Relaxed structures from a DFT study of these cases:
- tricarbonyl(trimethylenemethane)ruthenium adsorbed on a full inhibitor layer of butanethiol (bound by BuSH → C4H9S* + ½ H2; 5.7 per nm²) on bare Ru(0001)
- the reaction Ru(tmm)(CO)3 → Ru(tmm)(CO)2* + CO* (Ru(tmm)(CO)3 = tricarbonyl(trimethylenemethane)ruthenium) at a full inhibitor layer of butanethiol (bound by BuSH → C4H9S* + ½ H2; 5.7 per nm²) on bare Ru(0001)
- the reaction Ru(tmm)(CO)3 → C7H5O3Ru* + H* (by C-H scission; Ru(tmm)(CO)3 = tricarbonyl(trimethylenemethane)ruthenium) at a full inhibitor layer of butanethiol (bound by BuSH → C4H9S* + ½ H2; 5.7 per nm²) on bare Ru(0001)
- the reaction [C4H9S]* + Ru(tmm)(CO)3 → [C4H9S]Ru(tmm)(CO)2* + CO (Ru(tmm)(CO)3 = tricarbonyl(trimethylenemethane)ruthenium) at a full inhibitor layer of butanethiol (bound by BuSH → C4H9S* + ½ H2; 5.7 per nm²) on bare Ru(0001)
- tricarbonyl(trimethylenemethane)ruthenium adsorbed on a full inhibitor layer of butanethiol (bound by BuSH → C4H9S* + ½ H2; 5.7 per nm²), less one molecule per cell, on bare Ru(0001)
- the reaction Ru(tmm)(CO)3 → C7H5O3Ru* + H* (by C-H scission; Ru(tmm)(CO)3 = tricarbonyl(trimethylenemethane)ruthenium) at a full inhibitor layer of butanethiol (bound by BuSH → C4H9S* + ½ H2; 5.7 per nm²), less one molecule per cell, on bare Ru(0001)
- the reaction [C4H9S]* + Ru(tmm)(CO)3 → [C4H9S]Ru(tmm)(CO)2* + CO (Ru(tmm)(CO)3 = tricarbonyl(trimethylenemethane)ruthenium) at a full inhibitor layer of butanethiol (bound by BuSH → C4H9S* + ½ H2; 5.7 per nm²), less one molecule per cell, on bare Ru(0001)

They can include metastable forms and reference structures, such as a clean host or a free molecule. Learned potentials proposed many of the starting structures, and made any amorphous part.

A slab (C39H78O3Ru101S8), relaxed in r2SCAN+rVV10 with the first 50 atoms held:
229
Lattice="13.485 0 0 -6.7425 11.6784 0 0 0 32.5" pbc="T T F"
Ru 0 1.557 6
Ru 2.697 1.557 6
Ru 5.394 1.557 6
Ru 8.091 1.557 6
Ru 10.788 1.557 6
Ru -1.349 3.893 6
Ru 1.348 3.893 6
Ru 4.045 3.893 6
Ru 6.742 3.893 6
Ru 9.439 3.893 6
Ru -2.697 6.229 6
Ru 0 6.229 6
Ru 2.697 6.229 6
Ru 5.394 6.229 6
Ru 8.091 6.229 6
Ru -4.046 8.564 6
Ru -1.349 8.564 6
Ru 1.348 8.564 6
Ru 4.045 8.564 6
Ru 6.742 8.564 6
Ru -5.394 10.9 6
Ru -2.697 10.9 6
Ru 0 10.9 6
Ru 2.697 10.9 6
Ru 5.394 10.9 6
Ru 1.348 0.779 8.126
Ru 4.045 0.779 8.126
Ru 6.742 0.779 8.126
Ru 9.439 0.779 8.126
Ru 12.136 0.779 8.126
Ru 0 3.114 8.126
Ru 2.697 3.114 8.126
Ru 5.394 3.114 8.126
Ru 8.091 3.114 8.126
Ru 10.788 3.114 8.126
Ru -1.349 5.45 8.126
Ru 1.348 5.45 8.126
Ru 4.045 5.45 8.126
Ru 6.742 5.45 8.126
Ru 9.439 5.45 8.126
Ru -2.697 7.786 8.126
Ru 0 7.786 8.126
Ru 2.697 7.786 8.126
Ru 5.394 7.786 8.126
Ru 8.091 7.786 8.126
Ru -4.046 10.121 8.126
Ru -1.349 10.121 8.126
Ru 1.348 10.121 8.126
Ru 4.045 10.121 8.126
Ru 6.742 10.121 8.126
Ru 10.789 1.549 10.222
Ru 5.389 1.556 10.24
Ru 8.1 1.551 10.217
Ru 6.733 3.898 10.249
Ru 9.445 3.892 10.24
Ru -2.698 6.225 10.235
Ru 0 6.218 10.234
Ru 5.394 6.239 10.233
Ru 8.083 6.239 10.242
Ru -4.043 8.567 10.227
Ru -1.338 8.55 10.246
Ru 4.054 8.567 10.233
Ru 0.01 10.905 10.233
Ru 2.713 10.902 10.225
Ru -0.006 1.537 10.254
Ru 2.682 1.559 10.273
Ru -1.347 3.88 10.256
Ru 1.352 3.894 10.267
Ru 4.039 3.892 10.262
Ru 2.688 6.223 10.26
Ru 1.347 8.553 10.256
Ru 6.737 8.563 10.253
Ru -5.391 10.908 10.265
Ru -2.699 10.903 10.251
Ru 5.401 10.925 10.29
Ru 4.054 0.76 12.315
Ru 6.771 0.785 12.285
Ru 9.424 0.772 12.279
Ru 0.021 3.099 12.312
Ru 5.405 3.098 12.318
Ru 10.78 3.149 12.309
Ru 8.085 3.151 12.289
Ru 4.042 5.427 12.312
Ru 9.461 5.433 12.301
Ru -1.351 5.452 12.291
Ru 6.763 5.455 12.313
Ru -2.693 7.767 12.287
Ru 0.011 7.827 12.347
Ru 2.691 7.761 12.311
Ru 5.419 7.763 12.326
Ru 8.09 7.804 12.309
Ru -4.033 10.133 12.315
Ru -1.337 10.121 12.292
Ru 1.345 10.132 12.301
Ru 6.784 10.093 12.311
Ru 1.405 0.754 12.384
Ru 2.705 3.173 12.351
Ru 1.301 5.447 12.35
Ru 4.017 10.083 12.363
Ru 12.127 0.782 12.592
H 5.34 10.884 13.358
C 0.108 1.44 13.848
S -4.001 8.498 14.012
S 4.055 8.481 14.037
S 5.458 1.377 14.063
S 10.535 1.638 14.057
S 8 4.638 14.098
S 0.116 9.413 14.13
H 0.067 2.535 14.197
S 3.66 4.254 14.285
S -0.221 5.769 14.253
C 0.951 0.653 14.748
H 6.514 10.482 14.917
C -6.071 10.997 15.247
H 8.722 0.864 15.349
H 2.323 2.244 15.338
H -1.868 4.321 15.264
H -5.204 10.358 15.349
C 2.066 1.203 15.501
H 2.847 6.175 15.484
H 6.319 7.79 15.499
H 1.601 8.136 15.458
H 2.925 0.542 15.556
C 9.77 1.012 15.622
H 6.206 4.201 15.585
C -0.891 4.661 15.613
H 1.709 4.832 15.605
H -0.246 3.785 15.728
C 7.288 4.148 15.734
C 2.762 5.1 15.668
C 0.662 8.633 15.715
H -1.634 11.375 15.7
H 10.223 0.033 15.795
H 6.715 0.411 15.847
C 5.653 0.643 15.754
H -3.9 6.935 15.756
C -4.095 8.011 15.777
C 4.466 8.777 15.819
H 7.571 3.104 15.877
H -0.073 7.852 15.91
H 4.784 9.82 15.866
H 8.353 8.175 16.07
C 5.564 7.845 16.295
H 5.169 6.829 16.407
H -2.112 8.589 16.369
H 3.534 8.675 16.377
H 9.663 2.967 16.496
H 7.537 6.073 16.625
H 4.145 1.866 16.671
H -1.479 6.404 16.727
C -3.144 8.735 16.706
H -3.336 9.815 16.679
H 1.5 10.387 16.655
C 9.938 1.95 16.791
Ru 0.528 0.693 16.95
C 5.158 1.525 16.881
H 4.457 4.725 16.939
C 7.78 5.035 16.859
H 8.873 4.981 16.912
C -0.982 5.444 16.912
C 0.798 9.579 16.891
H 5.773 2.424 16.96
C 3.364 4.695 17.004
H 10.992 1.991 17.072
H -0.167 10.049 17.105
H 3.102 3.658 17.228
H 0.029 5.684 17.259
H 6.556 9.36 17.438
C 6.21 8.334 17.593
C 12.368 0.08 17.703
H 8.028 1.676 17.739
H 10.677 4.73 17.79
H 7.112 7.743 17.77
C 0.682 2.316 17.936
H 3.253 6.62 17.92
H 2.268 8.409 17.941
C 9.083 1.481 17.965
H -1.472 3.628 17.962
C -1.735 4.686 18.006
H 9.172 0.397 18.052
C 2.9 5.607 18.133
H 1.808 5.659 18.132
H -3.278 7.11 18.103
C -3.332 8.204 18.129
C 1.273 8.819 18.13
H -2.174 11.542 18.092
C 5.165 0.773 18.208
C 7.184 4.653 18.213
H 6.103 4.814 18.185
C -5.166 11.432 18.176
H 0.628 7.947 18.283
O 4.726 11.3 18.264
H 6.184 0.445 18.445
H 7.323 3.581 18.379
H -4.342 8.45 18.466
O 0.922 3.219 18.613
H 4.394 8.797 18.707
C 5.333 8.256 18.833
H -1.303 8.464 18.834
H 3.576 1.91 19.134
H 5.098 7.219 19.082
C -2.317 8.745 19.122
O -4.629 10.919 19.06
H 9.445 3.209 19.231
H -2.364 9.832 19.181
C 4.604 1.608 19.348
C 9.474 2.121 19.289
H 7.568 6.49 19.32
H 2.038 10.474 19.309
C -1.462 5.213 19.406
H 8.873 5.315 19.412
C 7.786 5.423 19.383
C 1.312 9.664 19.396
H 5.192 2.518 19.498
C 3.373 5.175 19.514
H -1.748 6.26 19.505
H 10.49 1.832 19.567
H -0.4 5.132 19.646
H 4.462 5.09 19.559
H 0.336 10.106 19.608
H 5.842 8.697 19.693
H 2.955 4.205 19.782
H 8.803 1.81 20.094
H -2.501 8.356 20.125
H -2.016 4.644 20.157
H 4.597 1.051 20.287
H 7.391 5.06 20.334
H 3.068 5.897 20.275
H 1.599 9.058 20.258

A slab (C32H72Ru100S8), relaxed in r2SCAN+rVV10 with the first 50 atoms held:
212
Lattice="13.485 0 0 -6.7425 11.6784 0 0 0 27.5" pbc="T T F"
Ru 0 1.557 6
Ru 2.697 1.557 6
Ru 5.394 1.557 6
Ru 8.091 1.557 6
Ru 10.788 1.557 6
Ru -1.349 3.893 6
Ru 1.348 3.893 6
Ru 4.045 3.893 6
Ru 6.742 3.893 6
Ru 9.439 3.893 6
Ru -2.697 6.229 6
Ru 0 6.229 6
Ru 2.697 6.229 6
Ru 5.394 6.229 6
Ru 8.091 6.229 6
Ru -4.046 8.564 6
Ru -1.349 8.564 6
Ru 1.348 8.564 6
Ru 4.045 8.564 6
Ru 6.742 8.564 6
Ru -5.394 10.9 6
Ru -2.697 10.9 6
Ru 0 10.9 6
Ru 2.697 10.9 6
Ru 5.394 10.9 6
Ru 1.348 0.779 8.126
Ru 4.045 0.779 8.126
Ru 6.742 0.779 8.126
Ru 9.439 0.779 8.126
Ru 12.136 0.779 8.126
Ru 0 3.114 8.126
Ru 2.697 3.114 8.126
Ru 5.394 3.114 8.126
Ru 8.091 3.114 8.126
Ru 10.788 3.114 8.126
Ru -1.349 5.45 8.126
Ru 1.348 5.45 8.126
Ru 4.045 5.45 8.126
Ru 6.742 5.45 8.126
Ru 9.439 5.45 8.126
Ru -2.697 7.786 8.126
Ru 0 7.786 8.126
Ru 2.697 7.786 8.126
Ru 5.394 7.786 8.126
Ru 8.091 7.786 8.126
Ru -4.046 10.121 8.126
Ru -1.349 10.121 8.126
Ru 1.348 10.121 8.126
Ru 4.045 10.121 8.126
Ru 6.742 10.121 8.126
Ru 5.388 1.556 10.244
Ru 8.098 1.55 10.221
Ru 10.791 1.555 10.232
Ru 6.73 3.898 10.25
Ru -2.699 6.228 10.246
Ru -0.002 6.217 10.245
Ru 5.397 6.235 10.23
Ru 8.086 6.234 10.249
Ru -1.346 8.547 10.249
Ru -4.046 8.566 10.232
Ru 4.054 8.565 10.235
Ru 6.741 8.563 10.241
Ru 0.009 10.904 10.244
Ru 2.702 10.908 10.236
Ru 0.008 1.552 10.268
Ru 2.68 1.561 10.26
Ru -1.355 3.886 10.259
Ru 1.358 3.897 10.263
Ru 4.042 3.89 10.254
Ru 9.451 3.885 10.25
Ru 2.698 6.229 10.253
Ru 1.356 8.551 10.262
Ru -5.387 10.911 10.26
Ru -2.702 10.899 10.261
Ru 5.397 10.907 10.262
Ru 1.343 0.775 12.314
Ru 4.021 0.757 12.316
Ru 6.789 0.768 12.297
Ru 9.434 0.769 12.302
Ru 0.026 3.103 12.287
Ru 5.398 3.09 12.329
Ru 10.795 3.112 12.33
Ru 8.088 3.157 12.283
Ru -1.349 5.43 12.328
Ru 1.313 5.448 12.335
Ru 4.044 5.418 12.302
Ru 6.747 5.449 12.32
Ru 9.467 5.418 12.311
Ru -2.688 7.765 12.305
Ru 0.009 7.82 12.324
Ru 2.707 7.765 12.326
Ru 5.427 7.775 12.318
Ru 8.077 7.799 12.309
Ru -1.344 10.113 12.295
Ru 1.339 10.116 12.319
Ru 4.05 10.11 12.311
Ru -4.053 10.153 12.346
Ru 6.753 10.154 12.286
Ru 12.179 0.741 12.365
Ru 2.669 3.137 12.374
S 5.42 1.36 14.024
S -4.038 8.514 14.001
S 10.754 1.464 14.052
S 8 4.642 14.11
S 4.165 8.598 14.055
S 0.117 9.298 14.141
S 3.713 4.251 14.278
S -0.076 5.337 14.263
H -0.673 3.055 15.003
H 1.015 3.465 15.343
H 3.217 0.062 15.355
C -0.012 3.84 15.377
H 3.442 6.328 15.434
H 3.315 11.335 15.412
H 6.522 7.796 15.512
H 1.772 8.246 15.488
C 10.188 0.716 15.647
H 6.388 3.663 15.553
C 3.061 5.325 15.637
H 1.975 5.379 15.578
H 7.952 2.826 15.668
C 7.467 3.804 15.672
C 0.762 8.592 15.727
H 5.242 9.952 15.69
C 5.187 0.783 15.763
H 9.2 1.143 15.841
H 8.669 7.24 15.825
C -4.202 8.143 15.787
C 4.773 8.968 15.777
H -1.054 11.491 15.79
H 0.142 7.715 15.933
H -2.343 7.102 16.028
C 3.719 0.667 16.121
H 3.247 1.655 16.079
H -4.766 8.977 16.212
C 5.762 7.939 16.289
H 5.725 1.485 16.408
H 5.269 6.969 16.415
H -2.25 8.821 16.371
H 3.878 9.051 16.4
H 12.143 0.572 16.509
C -2.882 7.935 16.495
H 1.257 10.51 16.577
C 11.151 0.95 16.787
C -0.405 4.298 16.777
H -1.498 4.386 16.839
C 7.815 4.605 16.907
H 8.892 4.812 16.919
H -0.017 5.313 16.938
H 7.308 5.576 16.863
C 0.737 9.589 16.868
H 11.262 2.027 16.957
C 3.542 4.795 16.974
H 4.639 4.819 17.005
H 3.263 3.739 17.077
H -0.299 9.875 17.082
H -5.277 11.173 17.058
C 3.515 0.038 17.496
H 6.824 9.379 17.481
H -2.791 10.711 17.497
C 6.417 8.37 17.604
H -0.218 2.368 17.721
H 1.213 3.363 17.824
H 7.278 7.721 17.796
H 3.708 10.898 17.842
C 0.119 3.394 17.886
C -4.704 11.641 17.864
H 1.624 0.961 18.014
H 3.283 6.637 18.045
C -3.133 7.653 17.975
H 2.439 8.87 17.975
C 10.668 0.271 18.064
H 1.887 5.591 18.09
C 2.98 5.59 18.146
H -3.758 6.758 18.062
C 1.366 9.019 18.138
H 7.935 2.913 18.231
H 6.345 3.647 18.154
C 7.416 3.878 18.188
H 4.06 0.608 18.257
H -1.236 6.679 18.337
H 0.957 8.021 18.33
H 9.713 0.719 18.361
H -3.721 8.474 18.403
H 4.633 8.989 18.698
C -1.852 7.469 18.771
C 5.502 8.337 18.821
H -1.264 8.388 18.771
H -4.869 11.066 18.778
H 5.876 11.587 18.932
H 5.135 7.326 19.009
C 11.661 0.355 19.213
H 1.534 10.914 19.179
C -0.303 3.865 19.271
H -1.393 3.91 19.354
C 7.729 4.693 19.437
H 7.22 5.66 19.407
C 1.146 9.909 19.354
H 11.848 1.392 19.498
H 0.08 4.868 19.478
H 8.801 4.888 19.519
C 3.427 5.042 19.493
H 3.083 4.012 19.625
H 4.518 5.035 19.573
H 0.081 10.007 19.58
H 6.031 8.67 19.716
H -2.055 7.203 19.81
H 0.067 3.2 20.054
H 4.55 11.505 20.095
H 1.64 9.507 20.24
H 7.413 4.178 20.346
H 3.035 5.633 20.323

A slab (C38H78O2Ru101S8), relaxed in r2SCAN+rVV10 with the first 50 atoms held:
227
Lattice="13.485 0 0 -6.7425 11.6784 0 0 0 32.5" pbc="T T F"
Ru 0 1.557 6
Ru 2.697 1.557 6
Ru 5.394 1.557 6
Ru 8.091 1.557 6
Ru 10.788 1.557 6
Ru -1.349 3.893 6
Ru 1.348 3.893 6
Ru 4.045 3.893 6
Ru 6.742 3.893 6
Ru 9.439 3.893 6
Ru -2.697 6.229 6
Ru 0 6.229 6
Ru 2.697 6.229 6
Ru 5.394 6.229 6
Ru 8.091 6.229 6
Ru -4.046 8.564 6
Ru -1.349 8.564 6
Ru 1.348 8.564 6
Ru 4.045 8.564 6
Ru 6.742 8.564 6
Ru -5.394 10.9 6
Ru -2.697 10.9 6
Ru 0 10.9 6
Ru 2.697 10.9 6
Ru 5.394 10.9 6
Ru 1.348 0.779 8.126
Ru 4.045 0.779 8.126
Ru 6.742 0.779 8.126
Ru 9.439 0.779 8.126
Ru 12.136 0.779 8.126
Ru 0 3.114 8.126
Ru 2.697 3.114 8.126
Ru 5.394 3.114 8.126
Ru 8.091 3.114 8.126
Ru 10.788 3.114 8.126
Ru -1.349 5.45 8.126
Ru 1.348 5.45 8.126
Ru 4.045 5.45 8.126
Ru 6.742 5.45 8.126
Ru 9.439 5.45 8.126
Ru -2.697 7.786 8.126
Ru 0 7.786 8.126
Ru 2.697 7.786 8.126
Ru 5.394 7.786 8.126
Ru 8.091 7.786 8.126
Ru -4.046 10.121 8.126
Ru -1.349 10.121 8.126
Ru 1.348 10.121 8.126
Ru 4.045 10.121 8.126
Ru 6.742 10.121 8.126
Ru 2.681 1.542 10.249
Ru 8.106 1.548 10.238
Ru 0.014 1.56 10.244
Ru 10.767 1.57 10.21
Ru -1.355 3.896 10.24
Ru 1.364 3.887 10.25
Ru 4.043 3.899 10.246
Ru 9.446 3.891 10.244
Ru -2.705 6.227 10.229
Ru -0.001 6.223 10.225
Ru -4.049 8.569 10.234
Ru -1.343 8.556 10.228
Ru 1.342 8.567 10.226
Ru 4.053 8.586 10.243
Ru 6.758 8.568 10.233
Ru 0.018 10.91 10.247
Ru 2.702 10.903 10.237
Ru 5.402 10.867 10.242
Ru 5.399 1.554 10.257
Ru 6.733 3.894 10.255
Ru 2.711 6.221 10.26
Ru 5.384 6.232 10.251
Ru 8.082 6.251 10.255
Ru -5.393 10.892 10.286
Ru -2.701 10.905 10.257
Ru 12.139 0.748 12.221
Ru 4.087 0.768 12.308
Ru 6.765 0.772 12.32
Ru 9.478 0.791 12.325
Ru -0.019 3.133 12.307
Ru 2.711 3.109 12.289
Ru 5.417 3.114 12.31
Ru 8.086 3.146 12.299
Ru 10.796 3.099 12.326
Ru -1.328 5.441 12.279
Ru 6.793 5.418 12.309
Ru 9.458 5.442 12.303
Ru 1.296 5.475 12.315
Ru -2.659 7.754 12.282
Ru 0.004 7.812 12.286
Ru 2.702 7.818 12.299
Ru -4.016 10.143 12.336
Ru -1.327 10.11 12.286
Ru 1.381 10.096 12.332
Ru 4.045 10.163 12.315
Ru 1.316 0.792 12.426
Ru 5.377 7.802 12.386
Ru 8.137 7.807 12.435
Ru 6.71 10.184 12.423
Ru 4.026 5.439 12.545
C 6.697 8.509 13.766
S 3.973 7.158 14.03
S 7.959 4.597 14.138
S -0.075 4.683 14.13
S -3.812 8.476 14.084
S 0.108 9.234 14.1
S 5.451 1.052 14.221
S 10.69 1.61 14.176
S 3.781 3.852 14.194
H 2.807 0.7 14.536
Ru 12.684 0.185 14.64
C 1.822 1.159 14.579
H 1.886 2.234 14.657
O 6.637 8.464 14.972
H -1.524 6.244 15.242
H -5.253 10.252 15.179
H -2.146 4.587 15.324
H 8.739 2.194 15.394
H 1.8 4.028 15.549
C -1.261 5.212 15.481
H 0.997 7.486 15.475
H -1.25 10.674 15.514
H 9.137 0.486 15.589
C 1.009 0.608 15.649
H 6.884 3.076 15.647
H 6.091 4.649 15.631
C 5.126 0.007 15.702
C 9.538 1.5 15.65
C 7.058 4.153 15.7
C 2.845 4.269 15.746
H -3.659 6.78 15.747
C 0.437 8.391 15.725
C 4.031 7.513 15.82
H 8.317 7.717 15.849
C -4.081 7.787 15.782
H 4.227 8.58 15.79
C -5.886 10.89 15.773
C 4.89 10.958 15.784
H -2.706 11.636 15.789
H 2.908 5.346 15.891
H -0.007 2.465 16.044
H -0.55 8.097 16.091
H 5.972 6.683 16.246
H 3.003 7.374 16.155
H 2.105 9.621 16.203
C 0.01 1.406 16.27
O 4.261 10.465 16.633
C 1.181 9.296 16.686
H -3.728 9.685 16.743
H 7.201 10.458 16.684
H 3.254 2.427 16.767
H 8.873 4.187 16.827
C 5.019 6.835 16.752
H 6.819 0.544 16.921
C 5.726 0.631 16.947
C 3.374 3.503 16.942
C 7.848 4.557 16.926
C -0.698 5.062 16.878
C -3.527 8.624 16.919
H 0.594 10.202 16.865
H 11.206 1.348 16.958
H 5.505 1.701 16.964
C 10.2 1.759 16.988
H 7.924 5.648 16.981
H 0.214 5.661 16.991
H -2.437 8.525 16.985
H 4.448 3.682 17.06
H -0.411 4.023 17.056
H 4.64 5.86 17.072
H -0.359 1.114 17.248
H 10.325 2.834 17.162
H -2.67 4.968 17.737
H 5.83 8.598 17.654
H -1.924 6.542 17.848
H 9.211 0.079 17.877
C -1.717 5.471 17.937
H 1.923 7.636 17.853
C 5.221 7.746 17.969
C 1.504 8.633 18.029
H 7.048 2.937 18.081
H 1.584 3.654 18.126
H 8.224 8.383 18.145
H -1.509 10.572 18.113
C 9.462 1.108 18.157
C 2.646 3.902 18.224
C 7.235 4.007 18.21
C -4.184 8.201 18.234
C -1.582 11.66 18.205
H 4.087 0.201 18.252
H 8.515 1.618 18.343
H 2.695 4.993 18.341
H 4.257 8.168 18.268
H 6.254 4.463 18.372
H -4.071 7.119 18.364
H -0.513 7.979 18.511
H 2.296 9.213 18.514
H 6.833 6.644 18.907
C 0.319 8.511 18.976
C 5.857 7.055 19.163
H 11.206 0.487 19.273
H 9.096 3.749 19.285
C -1.25 5.14 19.347
H -0.042 9.495 19.28
C 10.306 1.088 19.424
H 3.16 2.14 19.376
C 8.123 4.226 19.427
H -3.781 10.003 19.372
H 6.907 0.175 19.474
C 5.846 0.44 19.483
C 3.222 3.227 19.46
H -1.115 4.061 19.464
H 5.234 6.233 19.526
C -3.641 8.923 19.458
H 5.781 1.525 19.597
H 4.275 3.488 19.593
H 8.305 5.288 19.605
H -0.291 5.617 19.564
H -2.572 8.739 19.586
H 10.624 2.095 19.709
H 0.592 7.966 19.882
H 5.999 7.755 19.99
H -1.969 5.473 20.098
H 9.756 0.664 20.268
H 7.676 3.808 20.332
H 2.687 3.524 20.365
H -4.148 8.592 20.367
H -1.349 11.662 20.367
